Relaxed point defects in AgNa3Y4S2Se6 (R-3m)

Each is one defect in a periodic cell, named by the atoms that it adds and removes. Nearby atoms may have rearranged, and its site needn't be the most stable one. Unless it was free, the lattice is the bulk crystal's, which may come from another functional.

One Se vacancy (Ag4Na12S8Se23Y16), loosely relaxed in r2SCAN:
63
Lattice="-8.1806 -4.7231 6.7785 0 9.4462 6.7785 -8.1806 4.7231 -6.7785" pbc="T T T"
Ag -8.175 4.754 -6.735
Se -10.198 3.535 -4.981
Se -8.151 7.097 -4.966
Y -12.255 2.356 -3.365
Y -10.204 5.897 -3.362
Y -8.148 9.434 -3.326
S -8.128 4.72 -1.945
Se -10.166 8.238 -1.707
Na -4.071 -0.012 0.026
Na -14.316 3.541 0.007
Na -10.177 3.519 0.003
Na -6.091 3.563 0.033
Na -2.051 3.585 0.024
Na -8.154 7.045 0.037
Na -10.207 10.623 0.028
Ag -12.212 7.074 0.072
Se -10.157 5.913 1.742
Se -6.119 12.946 1.742
Se -10.202 -1.195 1.782
Se -6.111 -1.192 1.796
Se -8.152 2.348 1.787
Se -14.313 5.881 1.802
Se -6.103 5.896 1.815
Se -12.246 9.437 1.793
Se -4.075 9.42 1.792
S -12.267 2.359 1.916
Se -1.984 5.861 1.867
S -4.063 2.352 1.979
S -8.147 9.43 1.954
Y -14.29 1.088 3.302
Y -12.172 4.756 3.281
Y -8.162 -2.371 3.409
Y -10.224 1.181 3.408
Y -6.118 1.171 3.418
Y -8.137 4.701 3.433
Y -4.062 4.72 3.421
Y -6.094 8.248 3.413
Y -2.034 8.243 3.413
Y -14.298 8.255 3.406
Y -10.186 8.266 3.413
Y -8.156 11.778 3.416
Y -4.056 11.779 3.42
S -12.243 7.044 4.819
S -8.174 -0.009 4.854
S -4.063 7.069 4.889
Se -12.289 0.018 4.986
Se -4.063 -0.013 5.042
Se -10.263 3.545 4.991
Se -8.165 7.076 5.045
Se -10.201 10.614 5.031
Se -6.118 10.621 5.047
Se -6.107 3.511 5.067
Se -16.311 7.055 5.06
Ag -13.779 3.266 5.383
Na -8.229 2.347 6.795
Na -14.276 5.929 6.824
Na -10.231 5.86 6.795
Na -6.119 5.894 6.804
Na -12.232 9.424 6.782
Ag -8.145 9.426 6.793
S -8.164 4.706 8.751
Se -10.193 5.89 11.833
Se -6.112 5.888 11.815
